Relaxed surfaces of Ga8As7N (F-43m)

Miller indices refer to the conventional cell with roughly a = 11.2 Å. A slab's termination, or an adsorbate's site, needn't be the most stable one. Unless it was free, the lattice is the bulk crystal's, which may come from another functional.

A (110) slab (21 As, 24 Ga and 3 N atoms), relaxed in r2SCAN with the first 16 atoms held:
48
Lattice="7.8184 0 0 0 11.0568 0 0 0 23.9372" pbc="T T F"
Ga 3.909 9.833 10.879
As 1.947 2.764 11.096
As 5.872 2.764 11.096
Ga 3.909 4.136 11.117
As 1.962 8.293 11.111
As 5.856 8.293 11.111
Ga 0 9.665 11.089
Ga 0 4.305 11.328
As 0 0 13.058
Ga 1.969 1.392 13.058
Ga 5.85 1.392 13.058
N 0 5.528 13.058
As 3.909 5.539 13.058
Ga 1.73 6.752 13.058
Ga 6.088 6.752 13.058
As 3.909 11.046 13.058
As 2.014 2.393 6.951
As 5.804 2.393 6.951
As 2.078 8.39 6.951
As 5.741 8.39 6.951
Ga 3.909 3.716 7.556
Ga 0 9.372 7.572
Ga 0 3.524 7.724
Ga 3.909 9.703 7.873
Ga 1.951 7.004 9.005
Ga 5.867 7.004 9.005
Ga 2.217 1.23 9.127
Ga 5.602 1.23 9.127
As 3.909 5.554 9.091
As 0 0.06 9.175
As 0 5.528 9.157
N 3.909 0.035 9.275
Ga 0 4.394 14.788
As 1.924 2.842 15.009
As 5.894 2.842 15.009
Ga 3.909 4.208 15.118
As 1.934 8.256 15.051
As 5.884 8.256 15.051
Ga 0 9.708 15.126
Ga 3.909 9.717 15.111
N 3.909 0.108 16.418
Ga 2.161 0.891 16.481
Ga 5.657 0.891 16.481
Ga 1.963 6.514 16.694
Ga 5.855 6.514 16.694
As 0 5.24 17.136
As 0 10.866 17.274
As 3.909 5.303 17.37

A (331) slab (35 As, 40 Ga and 5 N atoms), relaxed in r2SCAN with the first 31 atoms held:
80
Lattice="7.8184 0 0 3.9092 17.0397 0 0 0 25.6816" pbc="T T F"
Ga 2.179 2.088 10.814
Ga 5.64 2.088 10.814
Ga 7.818 10.749 10.766
N 3.909 0.897 11.094
As 7.818 0.908 11.092
As 5.856 9.418 11.102
As 9.781 9.418 11.102
Ga 5.85 13.91 12.043
Ga 9.787 13.91 12.043
Ga 3.909 5.375 12.061
Ga 7.818 5.587 12.227
As 1.947 4.034 12.355
As 5.872 4.034 12.355
As 3.909 12.545 12.365
As 7.818 12.556 12.363
Ga 3.909 0.103 13.059
Ga 3.909 17.027 13.303
Ga 6.088 8.366 13.35
Ga 9.549 8.366 13.35
As 3.909 7.185 13.628
N 7.818 7.175 13.631
As 5.872 15.696 13.638
As 9.765 15.696 13.638
Ga 1.969 3.148 14.58
Ga 5.85 3.148 14.58
Ga 7.818 11.652 14.598
Ga 3.909 11.865 14.764
As 3.909 1.783 14.902
As 7.818 1.794 14.899
As 5.856 10.312 14.892
As 9.781 10.312 14.892
As 3.909 16.685 6.905
As 2.096 8.603 6.971
As 5.723 8.603 6.971
Ga 1.941 0.964 7.247
Ga 5.877 0.964 7.247
As 7.818 16.692 7.164
Ga 7.818 9.659 7.364
Ga 3.909 10.055 7.701
As 1.968 3.06 8.433
As 5.851 3.06 8.433
As 7.818 11.774 8.426
Ga 3.909 4.42 8.466
Ga 7.818 4.382 8.659
Ga 5.582 12.759 8.719
Ga 10.055 12.759 8.719
N 3.909 11.684 8.819
Ga 1.967 7.77 9.302
Ga 5.852 7.77 9.302
Ga 3.909 16.225 9.397
Ga 7.818 16.472 9.697
As 3.909 6.375 9.759
As 7.818 6.428 9.834
As 5.876 14.895 9.799
As 9.761 14.895 9.799
Ga 3.909 10.801 10.776
Ga 7.818 6.536 15.634
Ga 3.909 6.404 15.994
N 3.909 13.481 15.999
Ga 5.603 14.715 15.963
Ga 10.033 14.715 15.963
As 1.921 5.014 16.137
As 5.897 5.014 16.137
As 7.818 13.536 16.081
Ga 3.909 0.746 17.248
Ga 7.818 0.77 17.203
Ga 5.827 9.475 17.254
Ga 9.81 9.475 17.254
As 7.818 8.042 17.527
Ga 3.909 12.439 17.695
As 5.799 16.362 17.746
As 9.838 16.362 17.746
As 3.909 8.021 17.768
N 3.909 2.556 18.041
Ga 2.167 3.326 17.963
Ga 5.651 3.326 17.963
Ga 7.818 12.158 18.025
As 5.739 11.371 18.872
As 9.898 11.371 18.872
As 7.818 2.502 18.963
